Relaxed surfaces of GeGa3Cu12 (Pmm2)

Miller indices refer to the conventional cell with roughly a = 5.2 Å, b = 4.2 Å, c = 8.9 Å. A slab's termination, or an adsorbate's site, needn't be the most stable one. Unless it was free, the lattice is the bulk crystal's, which may come from another functional.

A (010) slab (24 Cu, 6 Ga and 2 Ge atoms), relaxed in RPBE with the first 16 atoms held:
32
Lattice="5.3175 0 0 0 9.2598 0 0 0 20.5574" pbc="T T F"
Ga 2.659 3.072 5.648
Ga 2.659 7.702 5.646
Cu 1.331 0.749 5.82
Cu 3.987 0.749 5.82
Cu 0 3.062 5.817
Cu 1.341 5.376 5.823
Cu 3.977 5.376 5.823
Cu 0 7.711 5.815
Ga 0 1.538 7.959
Cu 2.659 1.547 7.959
Cu 1.335 3.86 7.959
Cu 3.982 3.86 7.959
Ge 0 6.156 7.959
Cu 2.659 6.173 7.959
Cu 1.34 8.51 7.959
Cu 3.978 8.51 7.959
Cu 1.308 0.762 10.105
Cu 4.009 0.762 10.105
Cu 0 3.074 10.098
Ga 2.659 3.096 10.115
Cu 1.308 5.4 10.123
Cu 4.01 5.4 10.123
Cu 0 7.704 10.108
Ga 2.659 7.736 10.106
Cu 2.659 1.558 12.242
Cu 1.321 3.865 12.243
Cu 3.996 3.865 12.243
Cu 2.659 6.189 12.246
Cu 1.327 8.518 12.241
Cu 3.991 8.518 12.241
Ga 0 1.561 12.429
Ge 0 6.187 12.361

A (010) slab with CO2H added as an adsorbate (1 C, 48 Cu, 12 Ga, 4 Ge, 1 H and 2 O atoms), relaxed in RPBE with the first 32 atoms held:
68
Lattice="-10.635 0 0 -5.3175 -9.2598 0 0 0 20.5574" pbc="T T F"
Ga -13.294 -6.188 5.648
Ga -7.976 -6.188 5.648
Ga -7.976 -1.557 5.646
Ga -2.659 -1.557 5.646
Cu -14.622 -8.511 5.82
Cu -11.966 -8.511 5.82
Cu -9.304 -8.511 5.82
Cu -6.648 -8.511 5.82
Cu -10.635 -6.198 5.817
Cu -5.318 -6.198 5.817
Cu -11.976 -3.884 5.823
Cu -9.295 -3.884 5.823
Cu -6.658 -3.884 5.823
Cu -3.977 -3.884 5.823
Cu -10.635 -1.549 5.815
Cu -5.318 -1.549 5.815
Cu -13.294 -7.713 7.959
Ga -10.635 -7.722 7.959
Cu -7.976 -7.713 7.959
Ga -5.318 -7.722 7.959
Cu -11.97 -5.4 7.959
Cu -9.3 -5.4 7.959
Cu -6.653 -5.4 7.959
Cu -3.982 -5.4 7.959
Ge -10.635 -3.104 7.959
Cu -7.976 -3.086 7.959
Ge -5.318 -3.104 7.959
Cu -2.659 -3.086 7.959
Cu -9.295 -0.75 7.959
Cu -6.657 -0.75 7.959
Cu -3.978 -0.75 7.959
Cu -1.34 -0.75 7.959
Cu -14.646 -8.495 10.089
Cu -11.94 -8.497 10.09
Cu -9.319 -8.497 10.082
Cu -6.634 -8.493 10.087
Ga -7.981 -6.169 10.082
Cu -5.291 -6.184 10.141
Ga -13.295 -6.12 10.138
Cu -9.316 -3.855 10.103
Cu -6.637 -3.853 10.104
Cu -10.634 -1.555 10.083
Cu -5.319 -1.559 10.085
Ga -7.977 -1.527 10.082
Ga -2.659 -1.53 10.069
Cu -10.675 -6.187 10.155
Cu -11.924 -3.889 10.173
Cu -4.016 -3.877 10.174
Cu -13.286 -7.776 12.169
Cu -7.982 -7.704 12.227
Cu -9.29 -5.384 12.212
Cu -6.676 -5.388 12.217
Cu -7.978 -3.061 12.247
Cu -2.649 -2.999 12.206
Cu -9.312 -0.742 12.232
Cu -6.639 -0.749 12.231
Cu -3.986 -0.744 12.225
Cu -1.328 -0.735 12.222
Ge -10.603 -3.023 12.335
Ge -5.35 -3.02 12.338
Ga -10.598 -7.737 12.403
Ga -5.359 -7.735 12.412
Cu -11.935 -5.384 12.409
Cu -4.095 -5.384 12.356
C -12.753 -5.43 14.217
O -3.356 -5.422 14.376
H -11.081 -5.473 15.102
O -12.02 -5.462 15.363

A (010) slab with CO2H added as an adsorbate (1 C, 48 Cu, 12 Ga, 4 Ge, 1 H and 2 O atoms), relaxed in RPBE with the first 32 atoms held:
68
Lattice="-10.635 0 0 -5.3175 -9.2598 0 0 0 20.5574" pbc="T T F"
Ga -10.635 -7.7 5.636
Ga -5.318 -7.7 5.636
Ge -10.635 -3.075 5.722
Ge -5.318 -3.075 5.722
Cu -13.294 -7.699 5.819
Cu -7.976 -7.699 5.819
Cu -11.957 -5.393 5.825
Cu -9.313 -5.393 5.825
Cu -6.639 -5.393 5.825
Cu -3.996 -5.393 5.825
Cu -7.976 -3.07 5.829
Cu -2.659 -3.07 5.829
Cu -9.309 -0.741 5.822
Cu -6.644 -0.741 5.822
Cu -3.991 -0.741 5.822
Cu -1.326 -0.741 5.822
Cu -14.63 -8.499 7.959
Cu -11.958 -8.499 7.959
Cu -9.312 -8.499 7.959
Cu -6.641 -8.499 7.959
Ga -13.294 -6.171 7.959
Cu -10.635 -6.183 7.959
Ga -7.976 -6.171 7.959
Cu -5.318 -6.183 7.959
Cu -11.963 -3.874 7.959
Cu -9.307 -3.874 7.959
Cu -6.645 -3.874 7.959
Cu -3.99 -3.874 7.959
Cu -10.635 -1.536 7.959
Ga -7.976 -1.516 7.959
Cu -5.318 -1.536 7.959
Ga -2.659 -1.516 7.959
Ga -5.314 -7.751 10.148
Ga -10.64 -7.71 10.088
Cu -11.982 -5.401 10.084
Cu -9.291 -5.405 10.087
Cu -6.663 -5.402 10.087
Cu -3.971 -5.401 10.086
Ge -10.641 -3.096 10.099
Cu -7.975 -3.087 10.056
Ge -5.317 -3.077 10.128
Cu -2.664 -3.08 10.054
Cu -6.664 -0.762 10.096
Cu -3.983 -0.764 10.093
Cu -9.275 -0.739 10.143
Cu -13.328 -7.721 10.169
Cu -7.951 -7.718 10.156
Cu -1.358 -0.743 10.155
Cu -11.932 -8.519 12.227
Cu -9.335 -8.515 12.231
Cu -10.643 -6.195 12.24
Cu -5.31 -6.125 12.191
Cu -11.982 -3.885 12.226
Cu -9.29 -3.893 12.22
Cu -6.665 -3.889 12.233
Cu -3.971 -3.882 12.23
Cu -10.623 -1.624 12.206
Cu -5.322 -1.553 12.277
Cu -14.584 -8.538 12.398
Cu -6.745 -8.518 12.359
Ga -13.267 -6.161 12.384
Ga -8.013 -6.155 12.39
Ga -7.943 -1.602 12.381
Ga -2.697 -1.604 12.387
C -15.389 -8.521 14.211
O -5.992 -8.504 14.375
H -13.71 -8.535 15.09
O -14.65 -8.519 15.352

A (010) slab with CO2H added as an adsorbate (1 C, 48 Cu, 12 Ga, 4 Ge, 1 H and 2 O atoms), relaxed in RPBE with the first 32 atoms held:
68
Lattice="-10.635 0 0 -5.3175 -9.2598 0 0 0 20.5574" pbc="T T F"
Ga -13.294 -6.188 5.648
Ga -7.976 -6.188 5.648
Ga -7.976 -1.557 5.646
Ga -2.659 -1.557 5.646
Cu -14.622 -8.511 5.82
Cu -11.966 -8.511 5.82
Cu -9.304 -8.511 5.82
Cu -6.648 -8.511 5.82
Cu -10.635 -6.198 5.817
Cu -5.318 -6.198 5.817
Cu -11.976 -3.884 5.823
Cu -9.295 -3.884 5.823
Cu -6.658 -3.884 5.823
Cu -3.977 -3.884 5.823
Cu -10.635 -1.549 5.815
Cu -5.318 -1.549 5.815
Cu -13.294 -7.713 7.959
Ga -10.635 -7.722 7.959
Cu -7.976 -7.713 7.959
Ga -5.318 -7.722 7.959
Cu -11.97 -5.4 7.959
Cu -9.3 -5.4 7.959
Cu -6.653 -5.4 7.959
Cu -3.982 -5.4 7.959
Ge -10.635 -3.104 7.959
Cu -7.976 -3.086 7.959
Ge -5.318 -3.104 7.959
Cu -2.659 -3.086 7.959
Cu -9.295 -0.75 7.959
Cu -6.657 -0.75 7.959
Cu -3.978 -0.75 7.959
Cu -1.34 -0.75 7.959
Cu -14.632 -8.498 10.088
Cu -11.956 -8.498 10.088
Ga -13.294 -6.164 10.101
Cu -10.636 -6.181 10.069
Ga -7.976 -6.155 10.065
Cu -5.317 -6.181 10.069
Cu -11.938 -3.865 10.091
Cu -9.327 -3.855 10.099
Cu -6.626 -3.855 10.098
Cu -4.014 -3.865 10.091
Ga -7.976 -1.541 10.064
Ga -2.659 -1.497 10.131
Cu -9.338 -8.525 10.154
Cu -6.614 -8.525 10.154
Cu -10.668 -1.56 10.166
Cu -5.285 -1.56 10.166
Cu -13.294 -7.691 12.241
Cu -7.977 -7.621 12.174
Cu -11.958 -5.386 12.233
Cu -9.311 -5.39 12.219
Cu -6.642 -5.39 12.219
Cu -3.995 -5.386 12.233
Cu -7.977 -3.073 12.229
Cu -2.659 -3.139 12.164
Cu -9.279 -0.737 12.202
Cu -6.673 -0.737 12.202
Ge -10.598 -3.126 12.33
Ge -5.355 -3.126 12.33
Ga -10.672 -7.647 12.38
Ga -5.28 -7.646 12.38
Cu -4.013 -0.715 12.365
Cu -1.305 -0.714 12.365
O -3.801 -0.788 14.399
O -1.517 -0.787 14.399
C -2.659 -0.8 14.952
H -2.658 -0.827 16.06

A (010) slab with CO2H added as an adsorbate (1 C, 48 Cu, 12 Ga, 4 Ge, 1 H and 2 O atoms), relaxed in RPBE with the first 32 atoms held:
68
Lattice="-10.635 0 0 -5.3175 -9.2598 0 0 0 20.5574" pbc="T T F"
Ga -10.635 -7.7 5.636
Ga -5.318 -7.7 5.636
Ge -10.635 -3.075 5.722
Ge -5.318 -3.075 5.722
Cu -13.294 -7.699 5.819
Cu -7.976 -7.699 5.819
Cu -11.957 -5.393 5.825
Cu -9.313 -5.393 5.825
Cu -6.639 -5.393 5.825
Cu -3.996 -5.393 5.825
Cu -7.976 -3.07 5.829
Cu -2.659 -3.07 5.829
Cu -9.309 -0.741 5.822
Cu -6.644 -0.741 5.822
Cu -3.991 -0.741 5.822
Cu -1.326 -0.741 5.822
Cu -14.63 -8.499 7.959
Cu -11.958 -8.499 7.959
Cu -9.312 -8.499 7.959
Cu -6.641 -8.499 7.959
Ga -13.294 -6.171 7.959
Cu -10.635 -6.183 7.959
Ga -7.976 -6.171 7.959
Cu -5.318 -6.183 7.959
Cu -11.963 -3.874 7.959
Cu -9.307 -3.874 7.959
Cu -6.645 -3.874 7.959
Cu -3.99 -3.874 7.959
Cu -10.635 -1.536 7.959
Ga -7.976 -1.516 7.959
Cu -5.318 -1.536 7.959
Ga -2.659 -1.516 7.959
Ga -5.317 -7.711 10.084
Cu -11.982 -5.397 10.079
Cu -9.288 -5.397 10.079
Cu -6.662 -5.4 10.083
Cu -3.973 -5.4 10.083
Ge -10.635 -3.074 10.13
Cu -7.978 -3.083 10.052
Ge -5.318 -3.096 10.094
Cu -2.658 -3.083 10.053
Cu -9.294 -0.764 10.092
Cu -1.341 -0.764 10.092
Ga -10.635 -7.751 10.161
Cu -13.26 -7.715 10.172
Cu -8.01 -7.715 10.172
Cu -6.678 -0.738 10.158
Cu -3.957 -0.738 10.158
Cu -14.649 -8.518 12.216
Cu -6.621 -8.518 12.216
Cu -5.318 -6.198 12.235
Cu -10.635 -6.125 12.179
Cu -11.979 -3.889 12.231
Cu -9.291 -3.889 12.231
Cu -6.66 -3.887 12.223
Cu -3.975 -3.887 12.223
Cu -5.318 -1.628 12.205
Cu -10.635 -1.552 12.276
Cu -11.986 -8.536 12.386
Cu -9.284 -8.536 12.386
Ga -13.325 -6.149 12.381
Ga -7.945 -6.149 12.38
Ga -8.015 -1.616 12.375
Ga -2.62 -1.616 12.375
O -11.776 -8.503 14.424
O -9.493 -8.503 14.424
C -10.635 -8.49 14.979
H -10.635 -8.464 16.088

A (010) slab with CO2H added as an adsorbate (1 C, 48 Cu, 12 Ga, 4 Ge, 1 H and 2 O atoms), relaxed in RPBE with the first 32 atoms held:
68
Lattice="-10.635 0 0 -5.3175 -9.2598 0 0 0 20.5574" pbc="T T F"
Ga -13.294 -6.188 5.648
Ga -7.976 -6.188 5.648
Ga -7.976 -1.557 5.646
Ga -2.659 -1.557 5.646
Cu -14.622 -8.511 5.82
Cu -11.966 -8.511 5.82
Cu -9.304 -8.511 5.82
Cu -6.648 -8.511 5.82
Cu -10.635 -6.198 5.817
Cu -5.318 -6.198 5.817
Cu -11.976 -3.884 5.823
Cu -9.295 -3.884 5.823
Cu -6.658 -3.884 5.823
Cu -3.977 -3.884 5.823
Cu -10.635 -1.549 5.815
Cu -5.318 -1.549 5.815
Cu -13.294 -7.713 7.959
Ga -10.635 -7.722 7.959
Cu -7.976 -7.713 7.959
Ga -5.318 -7.722 7.959
Cu -11.97 -5.4 7.959
Cu -9.3 -5.4 7.959
Cu -6.653 -5.4 7.959
Cu -3.982 -5.4 7.959
Ge -10.635 -3.104 7.959
Cu -7.976 -3.086 7.959
Ge -5.318 -3.104 7.959
Cu -2.659 -3.086 7.959
Cu -9.295 -0.75 7.959
Cu -6.657 -0.75 7.959
Cu -3.978 -0.75 7.959
Cu -1.34 -0.75 7.959
Cu -14.644 -8.503 10.114
Cu -11.954 -8.5 10.097
Cu -9.337 -8.5 10.082
Ga -13.295 -6.158 10.088
Cu -10.639 -6.191 10.093
Cu -5.323 -6.174 10.077
Ga -7.981 -6.143 10.067
Cu -11.945 -3.873 10.107
Cu -9.332 -3.854 10.106
Cu -6.624 -3.853 10.113
Cu -4.013 -3.859 10.104
Cu -5.324 -1.566 10.081
Ga -7.971 -1.542 10.061
Ga -2.653 -1.519 10.113
Cu -6.622 -8.518 10.174
Cu -10.669 -1.562 10.152
Cu -13.291 -7.697 12.217
Cu -8.038 -7.647 12.156
Cu -11.963 -5.408 12.24
Cu -9.323 -5.393 12.231
Cu -6.645 -5.39 12.208
Cu -4.002 -5.39 12.225
Cu -7.97 -3.078 12.238
Cu -2.668 -3.109 12.207
Cu -9.263 -0.766 12.171
Cu -6.646 -0.755 12.227
Cu -4.043 -0.742 12.191
Ge -10.617 -3.131 12.332
Cu -1.334 -0.715 12.348
Ga -10.657 -7.7 12.435
Ge -5.32 -3.08 12.364
Ga -5.283 -7.627 12.578
O -1.384 -0.627 14.41
O -5.488 -7.959 14.621
C -6.138 -8.967 15.068
H -6.206 -9.031 16.174
